Relaxed structures from a DFT study of SiH2(NHtBu)2 adsorbed on bare AlN(10-10)

They can include metastable forms and reference structures, such as a clean host or a free molecule. Learned potentials proposed many of the starting structures, and made any amorphous part.

A slab (Al88C8H22N90Si), relaxed in r2SCAN+rVV10 with the first 88 atoms held:
209
Lattice="13.624 0 0 -4.8548 12.4616 0 0 0 33" pbc="T T F"
N 3.315 0.979 5
N 9.066 2.111 5
N 1.194 3.244 5
N 6.945 4.377 5
N -0.928 5.51 5
N 4.824 6.643 5
N 10.575 7.776 5
N 2.703 8.909 5
N 8.454 10.042 5
N 0.581 11.175 5
N 6.333 12.307 5
Al 12.464 1.041 5.201
Al 4.592 2.174 5.201
Al 10.343 3.307 5.201
Al 2.47 4.44 5.201
Al 8.222 5.573 5.201
Al 0.349 6.705 5.201
Al 6.101 7.838 5.201
Al -1.772 8.971 5.201
Al 3.979 10.104 5.201
Al -3.893 11.237 5.201
Al 1.858 12.37 5.201
N 0.442 0.414 5.84
Al 9.7 0.579 5.763
N 6.193 1.547 5.84
Al 1.828 1.712 5.763
N 11.944 2.68 5.84
Al 7.579 2.845 5.763
N 4.072 3.813 5.84
Al -0.294 3.978 5.763
N 9.823 4.946 5.84
Al 5.458 5.111 5.763
N 1.95 6.079 5.84
Al -2.415 6.244 5.763
N 7.702 7.212 5.84
Al 3.337 7.377 5.763
N -0.171 8.345 5.84
Al 9.088 8.509 5.763
N 5.581 9.477 5.84
Al 1.215 9.642 5.763
N -2.292 10.61 5.84
Al 6.967 10.775 5.763
N 3.459 11.743 5.84
Al -0.906 11.908 5.763
N 10.11 0.962 7.64
N 2.237 2.095 7.64
N 7.988 3.228 7.64
N 0.116 4.361 7.64
N 5.867 5.494 7.64
N -2.006 6.627 7.64
N 3.746 7.759 7.64
N 9.497 8.892 7.64
N 1.625 10.025 7.64
N 7.376 11.158 7.64
N -0.497 12.291 7.64
Al 5.735 1.119 7.68
Al 11.487 2.252 7.68
Al 3.614 3.384 7.68
Al 9.365 4.517 7.68
Al 1.493 5.65 7.68
Al 7.244 6.783 7.68
Al -0.628 7.916 7.68
Al 5.123 9.049 7.68
Al -2.75 10.182 7.68
Al 3.002 11.315 7.68
Al 8.753 12.447 7.68
N 7.236 0.398 8.535
Al 2.873 0.565 8.512
N 12.988 1.531 8.535
Al 8.625 1.698 8.512
N 5.115 2.664 8.535
Al 0.752 2.831 8.512
N 10.866 3.797 8.535
Al 6.503 3.964 8.512
N 2.994 4.929 8.535
Al -1.369 5.096 8.512
N 8.745 6.062 8.535
Al 4.382 6.229 8.512
N 0.872 7.195 8.535
Al 10.133 7.362 8.512
N 6.624 8.328 8.535
Al 2.261 8.495 8.512
N -1.249 9.461 8.535
Al 8.012 9.628 8.512
N 4.503 10.594 8.535
Al 0.14 10.761 8.512
N -3.37 11.727 8.535
Al 5.891 11.894 8.512
N 3.308 0.955 10.326
Al 12.558 1.127 10.344
N 9.052 2.102 10.318
Al 4.69 2.26 10.343
N 1.184 3.228 10.32
Al 10.439 3.396 10.341
N 6.931 4.357 10.328
Al 2.572 4.529 10.346
N -0.94 5.492 10.321
Al 8.313 5.663 10.342
N 4.809 6.627 10.33
Al 0.449 6.796 10.345
N 10.557 7.762 10.319
Al 6.194 7.93 10.349
N 2.68 8.902 10.331
Al -1.676 9.061 10.344
N 8.434 10.029 10.322
Al 4.07 10.197 10.347
N 0.569 11.159 10.318
Al -3.796 11.325 10.345
N 6.305 12.297 10.33
Al 1.948 12.453 10.332
N 0.422 0.396 11.217
Al 9.664 0.577 11.2
N 6.19 1.522 11.217
Al 1.804 1.681 11.169
N 11.925 2.658 11.212
Al 7.569 2.819 11.202
N 4.058 3.79 11.221
Al -0.32 3.946 11.17
N 9.801 4.93 11.205
Al 5.436 5.08 11.188
N 1.936 6.058 11.215
Al 11.182 6.219 11.168
N 7.679 7.194 11.221
Al 3.306 7.356 11.181
N -0.191 8.322 11.205
Al 9.059 8.484 11.175
N 5.554 9.463 11.225
Al 1.17 9.624 11.208
N -2.316 10.588 11.21
Al 6.934 10.75 11.173
N 3.431 11.74 11.229
Al -0.926 11.859 11.197
N 10.1 0.989 13.03
Al 5.716 1.153 13.023
N 2.255 2.112 13.011
N 8.005 3.233 13.023
N 0.139 4.371 13.008
N 5.893 5.505 13.039
N -1.982 6.646 12.999
N 3.764 7.781 13.03
N 9.517 8.915 13.009
N 1.632 10.048 13.033
N 7.394 11.177 13.013
Al 3.029 11.302 13.045
N -0.473 12.293 13.01
Al 0.015 0.008 13.093
Al 11.51 2.271 13.082
Al 3.645 3.405 13.094
Al 9.389 4.549 13.065
Al 1.522 5.672 13.088
Al 7.276 6.812 13.101
Al -0.6 7.96 13.076
Al 5.149 9.079 13.106
Al -2.695 10.201 13.087
Al 2.78 0.464 13.622
Al 0.652 2.732 13.647
Al -1.461 5.01 13.627
Al 10.051 7.282 13.645
Al 7.922 9.541 13.65
Al 5.796 11.817 13.636
Al 6.423 3.869 13.697
Al 4.285 6.138 13.658
Al 2.152 8.408 13.658
N 10.882 3.817 13.827
N 0.88 7.199 13.843
N -1.225 9.47 13.845
N 7.225 0.403 13.905
N 12.995 1.54 13.86
Al 8.626 1.724 13.909
N 5.136 2.662 13.855
N 3.011 4.938 13.86
N 8.774 6.082 13.856
N 6.641 8.349 13.867
N 4.512 10.628 13.866
Al 0.083 10.709 13.915
N -3.352 11.734 13.857
Si 7.011 0.25 15.638
H 7.925 4.418 15.562
N 0.599 11.454 15.666
N 8.606 1.656 15.81
H -0.148 12.136 15.816
H 0.988 8.688 15.922
H 10.271 3.762 16.044
H 9.384 1.07 16.114
H 6.551 3.335 16.109
H -1.291 9.593 16.18
H 6.174 1.241 16.343
H 3.037 11.753 16.332
C 7.507 3.805 16.376
H 2.431 9.666 16.382
C 1.421 9.357 16.675
C 8.523 2.749 16.83
C 0.515 10.566 16.894
C 9.894 3.399 17.001
C -0.932 10.103 17.076
H 7.3 4.507 17.187
H -1.585 10.96 17.269
H 10.61 2.67 17.395
H 1.507 8.774 17.594
H 9.834 4.227 17.712
H -0.999 9.431 17.934
H 7.076 1.772 18.159
C 8.093 2.163 18.181
C 0.923 11.327 18.162
H 1.976 11.605 18.172
H 0.323 12.233 18.278
H 8.767 1.352 18.468
H 8.147 2.931 18.954
H 0.738 10.693 19.031

A slab (Al88C8H22N90Si), relaxed in r2SCAN+rVV10 with the first 88 atoms held:
209
Lattice="13.624 0 0 -4.8548 12.4616 0 0 0 33" pbc="T T F"
N 3.315 0.979 5
N 9.066 2.111 5
N 1.194 3.244 5
N 6.945 4.377 5
N -0.928 5.51 5
N 4.824 6.643 5
N 10.575 7.776 5
N 2.703 8.909 5
N 8.454 10.042 5
N 0.581 11.175 5
N 6.333 12.307 5
Al 12.464 1.041 5.201
Al 4.592 2.174 5.201
Al 10.343 3.307 5.201
Al 2.47 4.44 5.201
Al 8.222 5.573 5.201
Al 0.349 6.705 5.201
Al 6.101 7.838 5.201
Al -1.772 8.971 5.201
Al 3.979 10.104 5.201
Al -3.893 11.237 5.201
Al 1.858 12.37 5.201
N 0.442 0.414 5.84
Al 9.7 0.579 5.763
N 6.193 1.547 5.84
Al 1.828 1.712 5.763
N 11.944 2.68 5.84
Al 7.579 2.845 5.763
N 4.072 3.813 5.84
Al -0.294 3.978 5.763
N 9.823 4.946 5.84
Al 5.458 5.111 5.763
N 1.95 6.079 5.84
Al -2.415 6.244 5.763
N 7.702 7.212 5.84
Al 3.337 7.377 5.763
N -0.171 8.345 5.84
Al 9.088 8.509 5.763
N 5.581 9.477 5.84
Al 1.215 9.642 5.763
N -2.292 10.61 5.84
Al 6.967 10.775 5.763
N 3.459 11.743 5.84
Al -0.906 11.908 5.763
N 10.11 0.962 7.64
N 2.237 2.095 7.64
N 7.988 3.228 7.64
N 0.116 4.361 7.64
N 5.867 5.494 7.64
N -2.006 6.627 7.64
N 3.746 7.759 7.64
N 9.497 8.892 7.64
N 1.625 10.025 7.64
N 7.376 11.158 7.64
N -0.497 12.291 7.64
Al 5.735 1.119 7.68
Al 11.487 2.252 7.68
Al 3.614 3.384 7.68
Al 9.365 4.517 7.68
Al 1.493 5.65 7.68
Al 7.244 6.783 7.68
Al -0.628 7.916 7.68
Al 5.123 9.049 7.68
Al -2.75 10.182 7.68
Al 3.002 11.315 7.68
Al 8.753 12.447 7.68
N 7.236 0.398 8.535
Al 2.873 0.565 8.512
N 12.988 1.531 8.535
Al 8.625 1.698 8.512
N 5.115 2.664 8.535
Al 0.752 2.831 8.512
N 10.866 3.797 8.535
Al 6.503 3.964 8.512
N 2.994 4.929 8.535
Al -1.369 5.096 8.512
N 8.745 6.062 8.535
Al 4.382 6.229 8.512
N 0.872 7.195 8.535
Al 10.133 7.362 8.512
N 6.624 8.328 8.535
Al 2.261 8.495 8.512
N -1.249 9.461 8.535
Al 8.012 9.628 8.512
N 4.503 10.594 8.535
Al 0.14 10.761 8.512
N -3.37 11.727 8.535
Al 5.891 11.894 8.512
N 3.302 0.959 10.321
Al 12.556 1.134 10.344
N 9.047 2.098 10.333
Al 4.691 2.264 10.347
N 1.175 3.229 10.319
Al 10.434 3.397 10.349
N 6.922 4.37 10.328
Al 2.567 4.528 10.345
N -0.947 5.496 10.319
Al 8.309 5.662 10.342
N 4.811 6.623 10.317
Al 0.448 6.794 10.344
N 10.548 7.767 10.331
Al 6.186 7.919 10.332
N 2.696 8.886 10.322
Al -1.676 9.06 10.343
N 8.44 10.036 10.318
Al 4.079 10.188 10.345
N 0.573 11.157 10.322
Al -3.796 11.331 10.341
N 6.318 12.29 10.329
Al 1.961 12.459 10.348
N 0.421 0.4 11.209
Al 9.675 0.552 11.186
N 6.177 1.524 11.218
Al 1.803 1.69 11.171
N 11.92 2.663 11.224
Al 7.541 2.829 11.191
N 4.047 3.786 11.208
Al -0.321 3.953 11.175
N 9.796 4.932 11.225
Al 5.409 5.085 11.213
N 1.923 6.054 11.207
Al 11.179 6.217 11.166
N 7.677 7.209 11.225
Al 3.312 7.326 11.193
N -0.19 8.328 11.213
Al 9.051 8.509 11.192
N 5.581 9.45 11.225
Al 1.197 9.609 11.174
N -2.312 10.591 11.213
Al 6.954 10.751 11.197
N 3.447 11.718 11.223
Al -0.929 11.878 11.171
N 10.133 0.981 13.037
N 2.256 2.109 13.002
N 7.997 3.258 13.043
N 0.133 4.382 13.007
N 5.874 5.505 13.023
N -1.979 6.646 13.001
Al 7.263 6.755 13.027
N 3.762 7.764 12.989
N 9.491 8.93 13.03
Al 5.098 9.071 13.034
N 1.645 10.035 13.02
N 7.393 11.175 13.021
N -0.476 12.295 13.012
Al 0.011 0.029 13.068
Al 5.76 1.142 13.092
Al 11.519 2.286 13.105
Al 3.642 3.427 13.088
Al 9.393 4.544 13.098
Al 1.546 5.669 13.091
Al -0.589 7.94 13.087
Al -2.719 10.21 13.079
Al 3.033 11.33 13.098
Al 2.781 0.479 13.637
Al -1.456 5.013 13.649
Al 10.058 7.296 13.61
Al 2.177 8.387 13.645
Al 8.521 1.61 13.656
Al 0.673 2.756 13.654
Al 6.383 3.881 13.713
Al 0.042 10.658 13.65
Al 5.803 11.804 13.683
N 3.008 4.936 13.849
N -3.36 11.745 13.843
N 7.253 0.404 13.86
N 13.015 1.555 13.866
N 5.115 2.659 13.851
N 10.883 3.824 13.873
N 8.771 6.108 13.855
Al 4.312 6.185 13.918
N 0.888 7.202 13.854
N 6.636 8.328 13.905
N -1.243 9.467 13.858
Al 8.013 9.666 13.878
N 4.53 10.589 13.859
H 4.848 6.793 15.344
H 8.056 6.506 15.645
Si 6.541 8.187 15.638
H 7.144 12.314 15.563
H 7.404 4.278 15.765
N 7.888 9.558 15.832
H 5.642 4.733 15.897
H -4.123 11.688 16.047
H 5.782 11.205 16.095
H 8.692 9.02 16.163
N 7.37 6.863 16.327
C 6.57 4.535 16.442
H 5.412 8.77 16.373
C 6.724 11.694 16.374
C 7.758 10.671 16.849
C 9.119 11.338 17.009
H 6.392 3.664 17.074
C 6.987 5.784 17.243
H 6.498 12.397 17.177
H 9.046 5.134 17.442
H -3.782 10.631 17.428
H 4.951 6.461 17.56
H -4.583 12.184 17.696
C 8.215 5.431 18.087
C 5.841 6.223 18.145
H 6.307 9.684 18.156
C 7.321 10.082 18.193
H 7.997 9.277 18.492
H 8.529 6.297 18.672
H 6.132 7.105 18.721
H 7.999 4.606 18.77
H 5.587 5.427 18.847
H 7.355 10.856 18.961

A slab (Al88C8H22N90Si), relaxed in r2SCAN+rVV10 with the first 88 atoms held:
209
Lattice="13.624 0 0 -4.8548 12.4616 0 0 0 33" pbc="T T F"
N 3.315 0.979 5
N 9.066 2.111 5
N 1.194 3.244 5
N 6.945 4.377 5
N -0.928 5.51 5
N 4.824 6.643 5
N 10.575 7.776 5
N 2.703 8.909 5
N 8.454 10.042 5
N 0.581 11.175 5
N 6.333 12.307 5
Al 12.464 1.041 5.201
Al 4.592 2.174 5.201
Al 10.343 3.307 5.201
Al 2.47 4.44 5.201
Al 8.222 5.573 5.201
Al 0.349 6.705 5.201
Al 6.101 7.838 5.201
Al -1.772 8.971 5.201
Al 3.979 10.104 5.201
Al -3.893 11.237 5.201
Al 1.858 12.37 5.201
N 0.442 0.414 5.84
Al 9.7 0.579 5.763
N 6.193 1.547 5.84
Al 1.828 1.712 5.763
N 11.944 2.68 5.84
Al 7.579 2.845 5.763
N 4.072 3.813 5.84
Al -0.294 3.978 5.763
N 9.823 4.946 5.84
Al 5.458 5.111 5.763
N 1.95 6.079 5.84
Al -2.415 6.244 5.763
N 7.702 7.212 5.84
Al 3.337 7.377 5.763
N -0.171 8.345 5.84
Al 9.088 8.509 5.763
N 5.581 9.477 5.84
Al 1.215 9.642 5.763
N -2.292 10.61 5.84
Al 6.967 10.775 5.763
N 3.459 11.743 5.84
Al -0.906 11.908 5.763
N 10.11 0.962 7.64
N 2.237 2.095 7.64
N 7.988 3.228 7.64
N 0.116 4.361 7.64
N 5.867 5.494 7.64
N -2.006 6.627 7.64
N 3.746 7.759 7.64
N 9.497 8.892 7.64
N 1.625 10.025 7.64
N 7.376 11.158 7.64
N -0.497 12.291 7.64
Al 5.735 1.119 7.68
Al 11.487 2.252 7.68
Al 3.614 3.384 7.68
Al 9.365 4.517 7.68
Al 1.493 5.65 7.68
Al 7.244 6.783 7.68
Al -0.628 7.916 7.68
Al 5.123 9.049 7.68
Al -2.75 10.182 7.68
Al 3.002 11.315 7.68
Al 8.753 12.447 7.68
N 7.236 0.398 8.535
Al 2.873 0.565 8.512
N 12.988 1.531 8.535
Al 8.625 1.698 8.512
N 5.115 2.664 8.535
Al 0.752 2.831 8.512
N 10.866 3.797 8.535
Al 6.503 3.964 8.512
N 2.994 4.929 8.535
Al -1.369 5.096 8.512
N 8.745 6.062 8.535
Al 4.382 6.229 8.512
N 0.872 7.195 8.535
Al 10.133 7.362 8.512
N 6.624 8.328 8.535
Al 2.261 8.495 8.512
N -1.249 9.461 8.535
Al 8.012 9.628 8.512
N 4.503 10.594 8.535
Al 0.14 10.761 8.512
N -3.37 11.727 8.535
Al 5.891 11.894 8.512
Al 6.81 0.002 10.341
N 3.3 0.961 10.328
Al 12.567 1.13 10.348
N 9.054 2.092 10.321
Al 4.683 2.267 10.344
N 1.174 3.231 10.333
Al 10.442 3.397 10.347
N 6.926 4.362 10.319
Al 2.562 4.53 10.349
N -0.951 5.503 10.328
Al 8.319 5.661 10.345
N 4.804 6.629 10.319
Al 0.437 6.795 10.343
N 10.563 7.756 10.317
Al 6.199 7.927 10.344
N 2.676 8.9 10.331
Al -1.686 9.052 10.332
N 8.448 10.019 10.322
Al 4.076 10.193 10.343
N 0.567 11.169 10.318
Al -3.794 11.32 10.345
N 6.324 12.29 10.322
N 0.429 0.39 11.223
Al 9.678 0.549 11.171
N 6.172 1.533 11.209
Al 1.803 1.685 11.186
N 11.929 2.657 11.218
Al 7.555 2.823 11.171
N 4.047 3.797 11.224
Al -0.332 3.962 11.191
N 9.798 4.919 11.208
Al 5.431 5.086 11.175
N 1.923 6.065 11.224
Al 11.161 6.218 11.213
N 7.675 7.187 11.208
Al 3.307 7.35 11.166
N -0.196 8.342 11.225
Al 9.064 8.459 11.193
N 5.562 9.461 11.213
Al 1.179 9.642 11.192
N -2.292 10.583 11.225
Al 6.948 10.742 11.174
N 3.44 11.724 11.213
Al -0.919 11.883 11.197
N 10.13 0.967 13.012
N 2.26 2.114 13.037
N 8.008 3.242 13.002
N 0.125 4.391 13.043
N 5.885 5.516 13.006
N -1.998 6.639 13.024
N 3.772 7.78 13.001
Al -0.609 7.888 13.027
N 9.514 8.897 12.99
N 1.62 10.063 13.029
Al -2.774 10.205 13.035
N 7.397 11.168 13.02
N -0.479 12.309 13.02
Al 0.015 0.002 13.098
Al 5.762 1.162 13.068
Al 11.512 2.275 13.092
Al 3.647 3.419 13.105
Al 9.394 4.56 13.088
Al 1.521 5.677 13.098
Al 7.298 6.803 13.091
Al 5.163 9.073 13.087
Al 3.033 11.343 13.079
Al 8.533 1.612 13.637
Al 4.295 6.146 13.649
Al 2.185 8.43 13.61
Al 7.929 9.52 13.645
Al 2.786 0.476 13.683
Al 0.649 2.743 13.656
Al 6.425 3.889 13.653
Al -1.489 5.014 13.713
Al 5.794 11.792 13.65
N 7.247 0.416 13.843
N 8.76 6.069 13.849
N 13.005 1.537 13.861
N 5.143 2.689 13.866
N 10.867 3.793 13.851
N 3.01 4.957 13.873
N 0.899 7.242 13.855
Al 10.063 7.318 13.92
N 6.64 8.335 13.854
N -1.235 9.463 13.906
N 4.509 10.6 13.858
Al 0.142 10.801 13.877
N -3.342 11.723 13.859
H -3.026 7.924 15.347
H 4.135 0.992 15.558
H 0.184 7.639 15.641
Si -1.327 9.324 15.638
H -0.465 5.415 15.768
N 0.019 10.695 15.832
H -2.227 5.87 15.905
H 6.49 0.36 16.049
H -2.086 12.348 16.092
H 0.824 10.159 16.162
N -0.498 8 16.326
C 3.712 0.373 16.369
C -1.297 5.673 16.448
H -2.457 9.905 16.373
C -0.112 11.81 16.847
C 6.106 0.012 17.01
H -1.472 4.803 17.083
H 3.487 1.079 17.171
C -0.877 6.923 17.246
H 1.183 6.275 17.437
H 1.971 11.764 17.431
H -2.912 7.601 17.57
H 6.029 0.857 17.697
C 0.354 6.571 18.085
C -2.02 7.364 18.152
H -1.567 10.828 18.153
C -0.552 11.223 18.19
H 0.121 10.416 18.49
H 0.67 7.438 18.669
H -1.726 8.246 18.726
H 0.141 5.746 18.769
H -2.271 6.568 18.855
H -0.516 11.997 18.958

The free adsorbate (C8H22N2Si), relaxed in r2SCAN+rVV10:
33
C8H22N2Si
Si -0.46 0.884 0.706
H -0.871 2.302 0.941
H -0.057 0.316 2.021
C -1.023 -2.146 -0.124
C -2.254 -1.267 0.079
C -2.9 -1.591 1.431
C -3.258 -1.523 -1.044
N -1.855 0.149 0.024
H -1.307 -3.199 -0.09
H -0.553 -1.94 -1.086
H -0.279 -1.973 0.657
H -3.778 -0.962 1.594
H -3.216 -2.636 1.48
H -2.194 -1.407 2.243
H -3.593 -2.562 -1.038
H -2.809 -1.305 -2.014
H -4.139 -0.886 -0.924
H -2.663 0.755 -0.01
C 2.659 1.165 1.187
C 2.227 1.179 -0.277
C 3.143 0.259 -1.086
C 2.322 2.608 -0.825
N 0.852 0.676 -0.384
H 2.044 1.839 1.79
H 2.578 0.161 1.606
H 3.695 1.496 1.273
H 3.097 -0.759 -0.696
H 2.833 0.237 -2.134
H 4.178 0.605 -1.049
H 1.669 3.277 -0.262
H 2.013 2.635 -1.873
H 3.344 2.99 -0.764
H 0.553 0.619 -1.35
